Relaxed point defects in LaZnAsO (P4/nmm)

Each is one defect in a periodic cell, named by the atoms that it adds and removes. Nearby atoms may have rearranged, and its site needn't be the most stable one. Unless it was free, the lattice is the bulk crystal's, which may come from another functional.

La in place of one O atom (As16La17O15Zn16, charge +1, atomic moments summing to 1 μB), loosely relaxed in r2SCAN:
64
Lattice="-8.1796 -8.1796 0 8.1796 -8.1796 0 0 -8.1796 9.1081" pbc="T T T"
O -3.006 -13.341 0.014
O 5.173 -9.153 0.014
O 3.107 -7.156 0.024
O -0.811 -15.337 0.245
La 1.07 -11.229 1.148
La 1.069 -3.086 1.147
La -3.025 -11.245 1.229
La 5.154 -11.249 1.23
La -2.936 -7.157 1.163
La 1.038 -7.157 1.204
La 5.162 -7.157 1.288
La 0.552 -15.335 2.617
As 3.015 -13.335 2.922
As -5.166 -9.159 2.922
As -5.145 -13.289 2.993
As 3.033 -9.203 2.994
As -1.019 -9.148 2.953
As -1.015 -5.167 2.951
As -1.173 -17.606 3.159
As -1.177 -13.067 3.16
Zn 5.1 -13.364 4.431
Zn 3.056 -11.288 4.436
Zn -5.123 -11.205 4.436
Zn -3.083 -9.13 4.432
Zn 1.018 -9.187 4.52
Zn -1.018 -7.156 4.484
Zn 3.049 -7.155 4.487
Zn 1.02 -5.128 4.521
Zn 0.983 -17.574 4.605
Zn 3.14 -15.335 4.576
Zn -3.177 -13.23 4.606
Zn 0.981 -13.101 4.607
Zn 7.166 -11.435 4.563
Zn -1.016 -11.06 4.565
Zn 5.005 -9.265 4.603
Zn -1.358 -15.336 4.678
As 0.977 -15.338 5.9
As 5.114 -11.395 6.037
As -3.067 -11.099 6.039
As 1.002 -7.157 6.045
As 1.049 -19.474 6.09
As 5.149 -15.336 6.056
As 1.049 -11.2 6.09
As -3.228 -15.339 6.174
La -4.87 -17.716 7.598
La -4.871 -12.96 7.597
La -0.962 -17.394 7.826
La -0.963 -13.278 7.826
La -1.034 -21.454 7.887
La 3.129 -17.313 7.868
La 3.128 -13.36 7.866
La -1.036 -9.22 7.887
O 1.141 -21.326 8.868
O 1.14 -9.351 8.865
O -3.04 -17.393 9.03
La -6.545 -15.339 8.984
O -0.979 -15.336 9.022
O -3.042 -13.281 9.03
O 1.049 -13.305 9.049
O -0.999 -19.431 9.077
O 3.155 -19.346 9.07
O 1.049 -17.369 9.05
O 3.155 -11.329 9.07
O -1 -11.243 9.077

La in place of one O atom (As16La17O15Zn16, charge +3), relaxed in r2SCAN:
64
Lattice="-8.1796 -8.1796 0 8.1796 -8.1796 0 0 -8.1796 9.1081" pbc="T T T"
O -3.023 -13.327 0.005
O -0.997 -11.272 0.005
O 3.136 -11.167 0.002
O 1.043 -9.195 0.008
O 5.157 -9.167 0.006
O -1.016 -7.158 0.004
O 3.093 -7.157 0.042
O -3.069 -5.093 -0.001
O 1.041 -5.12 0.007
O 3.135 -3.148 -0.001
O -0.997 -3.042 0.004
O -0.819 -15.336 0.091
La 1.064 -11.239 1.197
La -3.016 -7.159 1.214
La 5.163 -7.157 1.235
La 1.064 -3.076 1.196
La -3.028 -11.271 1.284
La 5.153 -11.224 1.286
La 1.028 -7.158 1.258
La 0.818 -15.335 2.028
As -1.073 -9.261 2.918
As -1.074 -5.053 2.92
As -5.073 -13.254 2.967
As 3.041 -13.312 3.001
As -5.137 -9.181 3
As 3.107 -9.24 2.966
As -1.083 -17.382 3.132
As -1.085 -13.29 3.134
Zn -1.205 -7.158 4.329
Zn 1.021 -9.321 4.369
Zn 3.076 -7.158 4.434
Zn 1.02 -4.995 4.37
Zn 5.098 -13.312 4.499
Zn 3.07 -11.28 4.527
Zn -5.108 -11.213 4.527
Zn -3.082 -9.179 4.499
Zn -0.989 -19.467 4.566
Zn 1.043 -17.427 4.632
Zn 3.078 -15.335 4.626
Zn -3.141 -13.3 4.609
Zn 1.041 -13.248 4.633
Zn -0.99 -11.204 4.565
Zn 5.04 -9.197 4.606
Zn -1.15 -15.338 4.755
As 0.865 -7.159 5.614
As 1.046 -19.442 6.096
As 0.994 -15.338 6.101
As 5.122 -15.337 6.073
As 5.154 -11.299 6.061
As -3.026 -11.195 6.062
As 1.046 -11.232 6.095
As -3.236 -15.339 6.207
La -4.851 -17.755 7.716
La -4.851 -12.919 7.718
La -1.106 -21.395 7.871
La -0.974 -17.38 7.911
La 3.084 -17.305 7.892
La 3.083 -13.369 7.891
La -0.977 -13.293 7.912
La -1.106 -9.278 7.871
La -6.707 -15.337 8.316
O 1.126 -21.447 9.036
O -7.054 -17.406 9.035
O -3.068 -17.402 9.106

La in place of one O atom (As16La17O15Zn16, charge +5), relaxed in r2SCAN:
64
Lattice="-8.1796 -8.1796 0 8.1796 -8.1796 0 0 -8.1796 9.1081" pbc="T T T"
O -3.013 -13.345 0.013
O 5.166 -9.149 0.012
O -1.001 -7.158 0.003
O 3.084 -7.157 0.034
O -0.791 -15.337 0.205
La -3.05 -11.261 1.221
La 1.081 -11.227 1.152
La 5.131 -11.233 1.218
La 1.049 -7.159 1.246
La 1.078 -3.087 1.157
La -2.842 -7.157 1.3
La 5.077 -7.158 1.267
La 0.522 -15.342 2.134
As 2.991 -13.372 2.913
As -5.185 -9.12 2.912
As -5.123 -13.275 3.011
As -1.022 -9.199 2.954
As 3.06 -9.221 3.013
As -1.02 -5.116 2.954
As -1.156 -17.426 3.161
As -1.157 -13.242 3.165
Zn 5.079 -13.379 4.419
Zn -3.103 -9.112 4.422
Zn 3.048 -11.333 4.461
Zn 7.185 -11.343 4.548
Zn -5.135 -11.161 4.456
Zn 1.02 -9.239 4.484
Zn -1.081 -7.157 4.5
Zn 3.035 -7.157 4.518
Zn 1.019 -5.078 4.486
Zn 1.017 -17.42 4.589
Zn 3.056 -15.336 4.576
Zn -3.179 -13.261 4.616
Zn 1.018 -13.253 4.592
Zn -0.996 -11.147 4.55
Zn 5.005 -9.232 4.617
Zn -1.225 -15.335 4.813
As 5.157 -11.397 5.997
As -3.025 -11.098 5.993
As 0.955 -7.16 6.008
As 1.023 -19.412 6.061
As 0.962 -15.337 6.058
As 5.106 -15.335 6.056
As 1.02 -11.263 6.062
As -3.288 -15.336 6.25
La -4.874 -17.933 7.495
La -4.879 -12.746 7.499
La -1.022 -21.495 7.924
La -0.98 -17.387 7.901
La 3.102 -17.271 7.86
La 3.102 -13.404 7.86
La -0.979 -13.287 7.903
La -1.026 -9.177 7.922
La -6.094 -15.336 8.657
O 1.222 -21.557 9.005
O -6.956 -17.299 8.997
O -0.996 -19.456 9.106
O 3.129 -19.321 9.053
O 1.038 -17.375 9.086
O -3.196 -17.309 9.051
O -3.197 -13.365 9.051
O 1.039 -13.299 9.089
O 3.128 -11.353 9.054
O -0.994 -11.216 9.104

La in place of one O atom (As16La17O15Zn16, charge +4, atomic moments summing to 0.5 μB), relaxed in r2SCAN:
64
Lattice="-8.1796 -8.1796 0 8.1796 -8.1796 0 0 -8.1796 9.1081" pbc="T T T"
O -2.999 -13.349 0.007
O -0.995 -11.269 0.001
O 5.181 -9.144 0.007
O 3.099 -7.157 0.044
O -0.994 -3.046 0.002
O -0.716 -15.337 0.147
La 1.075 -11.224 1.176
La -2.969 -7.157 1.201
La 1.033 -7.157 1.246
La 5.143 -7.157 1.247
La 1.076 -3.092 1.177
La -3.023 -11.273 1.262
La 5.157 -11.22 1.263
La 0.679 -15.339 2.206
As -1.058 -9.235 2.925
As -1.06 -5.08 2.927
As -5.092 -13.277 2.985
As 3.007 -13.333 2.961
As -5.174 -9.16 2.957
As 3.089 -9.218 2.986
As -1.12 -17.406 3.168
As -1.12 -13.269 3.165
Zn 1.014 -9.281 4.411
Zn -1.161 -7.159 4.387
Zn 1.013 -5.036 4.412
Zn 5.082 -13.34 4.459
Zn 3.058 -11.289 4.489
Zn -5.121 -11.203 4.485
Zn -3.099 -9.155 4.456
Zn 3.05 -7.156 4.48
Zn 1.035 -17.447 4.635
Zn 3.085 -15.335 4.6
Zn -3.166 -13.287 4.622
Zn 1.033 -13.226 4.635
Zn 7.181 -11.327 4.571
Zn -0.997 -11.17 4.567
Zn 5.015 -9.208 4.624
Zn -1.214 -15.335 4.811
As 0.88 -7.158 5.777
As 5.142 -11.343 6.034
As -3.036 -11.15 6.031
As 1.043 -19.439 6.08
As 0.98 -15.338 6.064
As 5.113 -15.337 6.062
As 1.042 -11.235 6.082
As -3.271 -15.338 6.243
La -4.852 -17.828 7.648
La -4.851 -12.844 7.648
La -1.065 -21.411 7.874
La -0.973 -17.388 7.898
La 3.1 -17.285 7.88
La 3.1 -13.388 7.879
La -0.973 -13.286 7.898
La -1.065 -9.264 7.875
La -6.57 -15.336 8.463
O 1.162 -21.406 8.957
O 1.162 -9.266 8.96
O 3.15 -19.319 9.093
O -3.088 -17.397 9.078
O 1.046 -17.368 9.097
O -1.012 -15.337 9.097
O -3.088 -13.276 9.078
O 1.045 -13.305 9.096
O 3.149 -11.354 9.093

La in place of one As atom (As15La17O16Zn16, charge +2), loosely relaxed in r2SCAN:
64
Lattice="-8.1796 -8.1796 0 8.1796 -8.1796 0 0 -8.1796 9.1081" pbc="T T T"
O -1.012 -15.336 0.007
O -3.043 -13.282 0.023
O -5.11 -11.259 0.021
O -1.068 -11.285 0.028
O 3.079 -11.238 0.012
O 5.147 -9.215 0.023
O -3.121 -5.066 0.043
O -1.056 -3.037 0.023
O -3.133 -9.254 0.06
La 1.019 -11.211 1.16
La -3.076 -7.152 1.211
La 5.102 -7.156 1.189
La 1.017 -3.09 1.163
La 1.029 -15.33 1.265
La -3.097 -11.283 1.337
La 5.083 -11.224 1.334
La 0.989 -7.161 1.441
As -1.023 -17.382 2.951
As -5.129 -13.319 2.977
As -0.997 -13.308 2.978
As 3.069 -13.331 3.011
As -0.986 -9.188 2.956
As 3.05 -9.161 2.973
As -5.124 -9.137 3.031
As -0.974 -5.125 2.957
Zn -3.02 -17.316 4.482
Zn 1.016 -17.223 4.527
Zn -3.014 -13.359 4.483
Zn 5.113 -13.373 4.483
Zn -7.141 -13.262 4.523
Zn -0.982 -11.267 4.48
Zn 3.026 -11.268 4.477
Zn -5.156 -11.21 4.483
Zn 7.194 -11.223 4.482
Zn 1.034 -9.225 4.514
Zn -3.068 -9.112 4.488
Zn -0.956 -7.153 4.55
Zn -5.067 -15.335 4.587
Zn 1.054 -13.441 4.55
Zn -0.792 -15.348 4.684
Zn 2.885 -15.304 4.94
As 1.016 -11.326 6.049
As -3.068 -11.246 5.958
As 5.11 -11.248 5.961
As 1.015 -19.322 6.052
As -3.011 -15.339 6.081
As 5.263 -15.332 6.078
As 1.081 -7.155 6.062
La 0.882 -15.371 7.419
La 3.307 -17.53 7.812
La 3.283 -13.149 7.799
La -0.989 -21.516 7.882
La -1.308 -17.625 7.87
La -5.151 -17.368 7.886
La -5.151 -13.31 7.888
La -1.284 -13.055 7.856
La -0.985 -9.158 7.879
O 0.982 -17.29 8.811
O 2.992 -15.343 8.825
O 0.985 -13.416 8.781
O -1.008 -15.339 8.969
O 1.025 -21.451 9.103
O -5.109 -15.338 9.091
O 1.026 -9.216 9.106

La in place of one As atom (As15La17O16Zn16, charge +4), loosely relaxed in r2SCAN:
64
Lattice="-8.1796 -8.1796 0 8.1796 -8.1796 0 0 -8.1796 9.1081" pbc="T T T"
O -3.031 -13.259 0.044
O -1.052 -11.277 0.043
O 5.144 -9.235 0.043
O -1.049 -3.037 0.044
O 3.1 -11.282 0.052
O -5.082 -11.213 0.056
O -3.094 -9.232 0.056
O -3.097 -5.083 0.056
La 1.015 -15.337 1.219
La 1.018 -11.228 1.175
La -3.053 -7.158 1.185
La 5.076 -7.157 1.159
La 1.017 -3.08 1.185
La -3.062 -11.248 1.356
La 5.117 -11.247 1.355
La 0.974 -7.163 1.547
As -0.995 -17.363 2.994
As -5.135 -13.314 2.977
As -0.991 -13.309 2.992
As 3.029 -13.318 2.983
As -5.147 -9.176 2.985
As -1.004 -9.191 2.99
As 3.045 -9.177 2.977
As -1.004 -5.128 2.986
Zn -0.982 -19.404 4.522
Zn -3.052 -17.333 4.491
Zn 1.022 -17.241 4.539
Zn -0.889 -15.334 4.525
Zn 2.95 -15.337 4.493
Zn 1.024 -13.43 4.536
Zn -7.149 -13.258 4.537
Zn -3.05 -13.339 4.489
Zn 5.093 -13.335 4.491
Zn -0.98 -11.271 4.525
Zn 3.022 -11.26 4.504
Zn -5.158 -11.231 4.506
Zn -3.085 -9.16 4.495
Zn 1.031 -9.234 4.54
Zn -5.073 -15.334 4.557
Zn -1.069 -7.157 4.555
As -3.068 -11.253 5.971
As 5.111 -11.241 5.97
As 1.028 -19.329 6.066
As -2.943 -15.335 6.075
As 4.993 -15.336 6.072
As 1.03 -11.347 6.067
As 1.025 -7.155 6.058
La 1.07 -15.342 7.531
La -0.994 -21.496 7.882
La -1.256 -17.607 7.862
La 3.301 -17.629 7.859
La -5.136 -17.352 7.894
La -5.139 -13.323 7.893
La -1.269 -13.06 7.858
La 3.319 -13.035 7.854
La -0.995 -9.174 7.885
O 1.019 -17.29 8.819
O 2.977 -15.331 8.808
O 1.021 -13.386 8.81
O -0.912 -15.333 8.872
O 1.018 -21.455 9.09
O -5.092 -15.338 9.091
O 7.139 -15.335 9.096
O 1.019 -9.219 9.09

La in place of one As atom (As15La17O16Zn16, charge -2), loosely relaxed in r2SCAN:
64
Lattice="-8.1796 -8.1796 0 8.1796 -8.1796 0 0 -8.1796 9.1081" pbc="T T T"
O 1.006 -13.302 0.003
O -3.016 -13.242 0.041
O -1.006 -11.237 0.006
O 5.166 -9.256 0.039
O -7.171 -9.191 0.006
O -5.124 -7.157 0.026
O 7.138 -7.157 0.004
O 3.108 -11.34 0.057
O -5.075 -11.163 0.056
La 1.018 -11.255 1.236
La -3.042 -7.162 1.159
La 1.027 -7.165 1.213
La 5.093 -7.155 1.23
La 1.02 -3.061 1.232
La 0.986 -15.335 1.313
La 5.178 -11.315 1.307
La -3.015 -11.195 1.314
As -1.039 -17.447 2.947
As 3.098 -13.221 2.862
As -5.115 -9.255 2.889
As -5.168 -13.307 2.991
As -1.005 -13.265 3.022
As -1.031 -9.155 3.01
As 3.015 -9.181 2.975
As -1.018 -5.17 3.01
Zn 2.719 -15.295 4.287
Zn -0.96 -19.421 4.495
Zn -3.038 -17.318 4.463
Zn -3.055 -13.351 4.476
Zn 5.017 -13.341 4.475
Zn 3.005 -11.277 4.473
Zn -5.194 -11.204 4.482
Zn -0.958 -11.248 4.514
Zn -3.178 -9.165 4.481
Zn 2.959 -7.158 4.525
Zn -7.175 -13.323 4.612
Zn 1.006 -9.152 4.578
Zn -1.138 -7.163 4.581
Zn 0.865 -17.158 4.705
Zn 0.983 -13.435 4.845
Zn -0.78 -15.255 5.031
As -3.222 -15.348 6.04
As 4.828 -15.345 6.027
As 5.126 -11.252 5.982
As -3.062 -11.248 5.989
As 1.044 -19.492 6.073
As 1.06 -11.123 6.074
As 0.901 -7.158 6.107
La 1.505 -15.387 6.975
La -1.079 -17.484 7.771
La -1.075 -13.196 7.773
La -0.986 -21.477 7.882
La 3.254 -17.661 7.929
La -5.131 -17.328 7.876
La -5.133 -13.349 7.871
La 3.239 -13.032 7.911
La -0.984 -9.199 7.885
O -0.889 -15.347 8.859
O 1.068 -13.348 8.916
O 1.073 -17.357 8.958
O 3.092 -15.345 9.03
O -3.042 -17.368 9.067
O -3.039 -13.323 9.058
O -0.993 -11.267 9.104

La in place of one As atom (As15La17O16Zn16, charge -4), loosely relaxed in r2SCAN:
64
Lattice="-8.1796 -8.1796 0 8.1796 -8.1796 0 0 -8.1796 9.1081" pbc="T T T"
O -1.021 -15.337 0.005
O -1.043 -11.29 0.007
O 3.067 -11.278 0.003
O -3.102 -9.215 0.005
O -3.103 -5.101 0.001
O -1.042 -3.024 0.01
La 1.009 -11.238 1.213
La -3.061 -7.155 1.191
La 5.056 -7.161 1.155
La 1.011 -3.077 1.212
La 1.012 -15.337 1.336
La -3.089 -11.263 1.287
La 5.092 -11.232 1.287
La 0.986 -7.157 1.331
As -1.061 -17.418 2.867
As -1.051 -13.25 2.876
As 3.062 -13.287 2.944
As -5.123 -9.213 2.942
As -5.136 -13.339 2.993
As -0.984 -9.185 2.99
As 3.039 -9.161 2.989
As -0.977 -5.124 2.989
Zn -0.926 -19.343 4.446
Zn -0.936 -11.315 4.449
Zn 2.997 -11.304 4.445
Zn -5.176 -11.197 4.446
Zn -2.987 -17.32 4.456
Zn -2.979 -13.359 4.46
Zn 5.071 -13.359 4.455
Zn -3.122 -9.123 4.456
Zn -0.965 -7.153 4.542
Zn -5.074 -15.339 4.574
Zn -7.14 -13.331 4.586
Zn 1.037 -9.163 4.582
Zn -0.719 -15.372 4.67
Zn 1.084 -17.158 4.938
Zn 2.816 -15.282 4.886
Zn 0.987 -13.501 4.943
As -3.055 -11.247 5.943
As 5.125 -11.245 5.942
As -2.988 -15.34 6.035
As 5.219 -15.334 6.034
As 1.033 -19.52 6.06
As 1.032 -11.149 6.062
As 1.066 -7.159 6.098
La 0.925 -15.333 7.2
La -1.171 -17.576 7.816
La 3.184 -17.536 7.778
La -1.166 -13.098 7.819
La 3.18 -13.146 7.778
La -0.992 -21.507 7.866
La -5.144 -17.36 7.872
La -5.146 -13.313 7.872
La -0.991 -9.167 7.869
O 3.014 -15.341 8.894
O 0.992 -17.361 8.997
O -1.005 -15.337 9.019
O 0.997 -13.314 9
O 1.02 -21.493 9.091
O -5.111 -19.399 9.105
O -7.158 -17.361 9.091
O 5.117 -17.402 9.071
O -5.12 -15.337 9.1
O 5.116 -13.274 9.071

La in place of one As atom (As15La17O16Zn16, charge +3, atomic moments summing to 0.5 μB), loosely relaxed in r2SCAN:
64
Lattice="-8.1796 -8.1796 0 8.1796 -8.1796 0 0 -8.1796 9.1081" pbc="T T T"
O -3.031 -13.262 0.034
O -1.054 -11.27 0.029
O 3.093 -11.269 0.036
O -5.086 -11.224 0.035
O 5.149 -9.231 0.036
O -3.109 -5.081 0.047
O -1.053 -3.044 0.03
O -3.108 -9.233 0.05
La 1.019 -11.222 1.165
La -3.072 -7.156 1.194
La 5.093 -7.156 1.169
La 1.02 -3.088 1.165
La 1.014 -15.337 1.251
La -3.072 -11.254 1.341
La 5.109 -11.242 1.34
La 0.971 -7.165 1.52
As -1.001 -17.356 3.001
As -5.141 -13.32 2.967
As -0.999 -13.316 2.998
As 3.048 -13.338 3.003
As -5.128 -9.158 3.002
As -0.994 -9.183 2.976
As 3.039 -9.171 2.967
As -0.99 -5.132 2.974
Zn -0.982 -19.402 4.498
Zn -3.046 -17.314 4.481
Zn 1.026 -17.239 4.549
Zn -3.044 -13.357 4.48
Zn 5.1 -13.356 4.486
Zn -7.145 -13.263 4.533
Zn -0.979 -11.271 4.497
Zn 3.02 -11.269 4.482
Zn -5.157 -11.225 4.487
Zn 1.032 -9.229 4.531
Zn -3.078 -9.136 4.49
Zn -5.088 -15.335 4.577
Zn 1.028 -13.437 4.554
Zn -1.035 -7.155 4.577
Zn -0.841 -15.334 4.676
Zn 2.898 -15.341 4.685
As -3.064 -11.251 5.955
As 5.111 -11.239 5.954
As 1.026 -19.336 6.059
As -3.034 -15.334 6.078
As 5.113 -15.335 6.08
As 1.026 -11.335 6.058
As 1.035 -7.155 6.061
La 1.03 -15.336 7.506
La -1.277 -17.598 7.848
La 3.32 -17.611 7.827
La -1.275 -13.075 7.849
La 3.319 -13.062 7.827
La -0.991 -21.499 7.878
La -5.14 -17.353 7.884
La -5.144 -13.32 7.883
La -0.991 -9.173 7.88
O 1.015 -17.288 8.811
O 3.01 -15.336 8.783
O 1.016 -13.386 8.817
O -0.955 -15.338 8.901
O 1.019 -21.457 9.096
O -5.11 -15.336 9.093
O 7.153 -15.335 9.098
O 1.021 -9.214 9.092

La in place of one As atom (As15La17O16Zn16, charge +1, atomic moments summing to 0.6 μB), loosely relaxed in r2SCAN:
64
Lattice="-8.1796 -8.1796 0 8.1796 -8.1796 0 0 -8.1796 9.1081" pbc="T T T"
O -1.015 -15.337 0.019
O -3.06 -13.298 0.006
O -1.072 -11.302 0.039
O 3.062 -11.235 0.02
O 5.12 -9.197 0.008
O 3.062 -3.079 0.016
O -1.072 -3.011 0.039
O -3.131 -9.255 0.063
O -3.129 -5.059 0.063
La 1.014 -11.223 1.176
La -3.074 -7.158 1.226
La 5.085 -7.157 1.181
La 1.016 -3.092 1.171
La 1.035 -15.339 1.27
La -3.116 -11.297 1.335
La 5.066 -11.199 1.335
La 0.995 -7.161 1.332
As -0.998 -17.393 2.946
As -1.003 -13.279 2.94
As -5.115 -13.34 2.986
As 3.069 -13.313 3.007
As -5.11 -9.188 3.002
As -0.974 -9.189 2.958
As 3.065 -9.153 2.986
As -0.976 -5.126 2.956
Zn -0.974 -19.403 4.485
Zn -2.989 -17.321 4.48
Zn -0.752 -15.331 4.539
Zn -2.992 -13.352 4.478
Zn 5.112 -13.364 4.474
Zn -7.136 -13.28 4.521
Zn -0.973 -11.271 4.483
Zn 3.025 -11.263 4.484
Zn -5.153 -11.232 4.487
Zn 1.043 -9.209 4.523
Zn -3.07 -9.123 4.472
Zn -0.938 -7.156 4.535
Zn 1.102 -17.206 4.618
Zn -5.038 -15.337 4.592
Zn 1.094 -13.461 4.62
Zn 2.872 -15.336 5.012
As -3.066 -11.246 5.97
As 5.111 -11.243 5.971
As 1.012 -19.394 6.057
As -2.91 -15.336 6.078
As 5.263 -15.333 6.062
As 1.01 -11.273 6.057
As 1.106 -7.154 6.074
La 0.735 -15.337 7.263
La 3.238 -17.506 7.793
La 3.237 -13.167 7.791
La -0.999 -21.525 7.887
La -1.281 -17.632 7.898
La -5.153 -17.373 7.895
La -5.152 -13.301 7.899
La -1.279 -13.04 7.897
La -0.999 -9.149 7.886
O 0.972 -17.305 8.799
O 2.944 -15.336 8.834
O 0.97 -13.368 8.803
O -1.015 -15.339 9.023
O 1.023 -21.461 9.107
O -5.104 -15.337 9.094
O 1.024 -9.211 9.103

La in place of one As atom (As15La17O16Zn16, charge -1, atomic moments summing to 0.6 μB), loosely relaxed in r2SCAN:
64
Lattice="-8.1796 -8.1796 0 8.1796 -8.1796 0 0 -8.1796 9.1081" pbc="T T T"
O -1.028 -15.329 0.007
O -3.039 -13.29 0.036
O -1.037 -11.278 0.038
O -5.102 -11.231 0.002
O -7.164 -9.194 0.011
O -5.126 -7.156 0.011
O 3.125 -11.349 0.093
O 5.209 -9.268 0.086
La 1.015 -11.26 1.245
La -3.054 -7.177 1.171
La 1.026 -7.189 1.226
La 5.107 -7.166 1.249
La 1.029 -3.093 1.18
La 1.003 -15.329 1.294
La 5.204 -11.353 1.327
La -3.071 -11.259 1.303
As -5.078 -9.252 2.846
As -1.07 -17.494 2.866
As 3.116 -13.264 2.897
As -5.157 -13.29 2.993
As -1.028 -9.166 2.989
As 3.034 -9.177 2.973
As -0.983 -5.161 3.013
As -0.989 -13.295 3.057
Zn -3.02 -17.318 4.449
Zn 0.891 -17.05 4.38
Zn 2.764 -15.247 4.436
Zn -0.966 -19.379 4.51
Zn 5.061 -13.352 4.48
Zn -3.053 -13.345 4.487
Zn 3.009 -11.27 4.476
Zn -5.15 -11.157 4.488
Zn -0.956 -11.244 4.514
Zn -3.151 -9.161 4.463
Zn 1.01 -9.069 4.525
Zn 2.967 -7.141 4.547
Zn -7.152 -13.169 4.564
Zn -1.126 -7.161 4.582
Zn -0.836 -15.215 4.95
Zn 1.021 -13.411 4.98
As -3.229 -15.364 6.044
As 4.906 -15.376 6.043
As 5.13 -11.265 5.981
As -3.057 -11.247 6
As 1.074 -19.155 6.064
As 1.051 -11.028 6.061
As 0.911 -7.005 6.086
La 1.249 -15.6 7.047
La -1.175 -17.536 7.836
La -1.098 -13.216 7.771
La 3.216 -13.153 7.829
La -1.015 -21.488 7.91
La -5.139 -17.357 7.884
La -5.122 -13.343 7.894
La -0.975 -9.192 7.905
La 3.318 -17.639 8.004
O 1.062 -13.422 8.844
O -0.924 -15.384 8.858
O 1.062 -17.389 9.044
O 3.091 -15.394 9.031
O 1.013 -21.471 9.101
O -3.099 -17.395 9.103
O -3.043 -13.337 9.076
O -0.982 -11.286 9.074

La in place of one As atom (As15La17O16Zn16, charge -3, atomic moments summing to 0.7 μB), loosely relaxed in r2SCAN:
64
Lattice="-8.1796 -8.1796 0 8.1796 -8.1796 0 0 -8.1796 9.1081" pbc="T T T"
O -1.025 -15.336 0.023
O -1.057 -11.312 0.021
O 3.054 -11.263 0.004
O -5.123 -11.232 0.001
O -3.105 -9.238 0.023
O -3.107 -5.076 0.021
O -1.059 -3.001 0.023
La 1.003 -11.241 1.223
La -3.062 -7.156 1.194
La 5.058 -7.156 1.152
La 1.005 -3.073 1.219
La 1.019 -15.336 1.321
La -3.111 -11.283 1.295
La 5.067 -11.213 1.293
La 0.966 -7.159 1.3
As -1.053 -17.429 2.881
As -1.044 -13.243 2.89
As -5.124 -13.345 2.995
As 3.054 -13.277 2.976
As -5.129 -9.22 2.973
As -0.985 -9.187 2.987
As 3.055 -9.152 2.994
As -0.985 -5.122 2.986
Zn -0.933 -19.366 4.463
Zn -2.982 -17.327 4.466
Zn -0.69 -15.358 4.522
Zn -2.979 -13.352 4.468
Zn 5.084 -13.359 4.465
Zn -0.938 -11.299 4.463
Zn 3.005 -11.274 4.468
Zn -5.174 -11.222 4.466
Zn -3.103 -9.128 4.46
Zn -0.93 -7.154 4.537
Zn -5.031 -15.339 4.582
Zn 1.044 -9.158 4.578
Zn 1.046 -5.158 4.578
Zn 1.049 -13.494 4.849
Zn 1.092 -17.17 4.865
Zn 2.849 -15.31 4.924
As -2.897 -15.341 6.037
As 5.262 -15.337 6.036
As -3.06 -11.245 5.958
As 5.121 -11.246 5.962
As 1.022 -19.53 6.063
As 1.022 -11.144 6.064
As 1.11 -7.157 6.102
La 0.852 -15.332 7.172
La -1.182 -17.611 7.843
La 3.157 -17.516 7.772
La 3.157 -13.16 7.77
La -1.182 -13.061 7.847
La -0.997 -21.521 7.862
La -5.147 -17.364 7.878
La -5.148 -13.308 7.877
La -0.999 -9.153 7.865
O 2.974 -15.337 8.843
O 0.972 -17.37 8.989
O -1.012 -15.337 9.025
O 0.974 -13.304 8.991
O 1.021 -21.488 9.098
O -7.158 -17.364 9.097
O 5.093 -17.38 9.071
O -5.106 -15.336 9.103
O 5.095 -13.292 9.068

Zn in place of one O atom (As16La16O15Zn17, charge +2), loosely relaxed in r2SCAN:
64
Lattice="-8.1796 -8.1796 0 8.1796 -8.1796 0 0 -8.1796 9.1081" pbc="T T T"
O -3.053 -13.31 0.017
O -0.998 -11.275 0.006
O 3.097 -11.2 0
O 1.03 -9.205 0.01
O 5.126 -9.185 0.02
O -1.037 -7.157 0.028
O 3.065 -7.158 0.03
O 1.031 -5.11 0.011
O -0.997 -3.039 0.007
O -0.999 -15.336 0.119
La -3.044 -11.271 1.241
La 1.048 -11.286 1.191
La 5.137 -11.226 1.242
La -3.048 -7.157 1.168
La 1.022 -7.158 1.243
La 1.051 -3.029 1.189
La 5.083 -7.157 1.264
La 0.812 -15.337 1.622
As -5.111 -13.277 3.015
As 3.045 -13.323 2.976
As -5.132 -9.168 2.975
As -1.043 -9.208 2.976
As 3.066 -9.217 3.014
As -1.04 -5.105 2.976
As -1.057 -17.387 3.078
As -1.056 -13.289 3.078
Zn -5.095 -15.336 4.543
Zn 5.094 -13.325 4.502
Zn -7.157 -13.232 4.491
Zn 3.068 -11.288 4.526
Zn -5.11 -11.203 4.527
Zn 1.018 -9.262 4.49
Zn -3.086 -9.166 4.505
Zn -1.127 -7.155 4.491
Zn 1.033 -17.378 4.57
Zn 3.053 -15.334 4.581
Zn -3.099 -13.297 4.58
Zn 1.03 -13.296 4.571
Zn 7.17 -11.278 4.56
Zn -1.013 -11.217 4.559
Zn 5.081 -9.2 4.578
Zn -1.089 -15.337 4.67
As 0.959 -7.158 5.956
As 1.031 -19.414 6.086
As 1.011 -15.337 6.105
As 5.096 -15.335 6.086
As 1.03 -11.26 6.084
As 5.144 -11.303 6.056
As -3.034 -11.192 6.057
As -3.122 -15.339 6.153
La -4.949 -17.687 7.701
La -4.953 -12.987 7.703
La -1.015 -21.503 7.927
La -0.982 -17.392 7.906
La 3.086 -17.323 7.898
La 3.086 -13.354 7.897
La -0.98 -13.281 7.907
La -1.015 -9.17 7.929
Zn -6.292 -15.34 8.211
O 1.067 -21.591 9.103
O -3.1 -17.38 9.076
O -7.111 -17.262 9.1
O -3.1 -13.294 9.074
O 3.098 -11.295 9.104
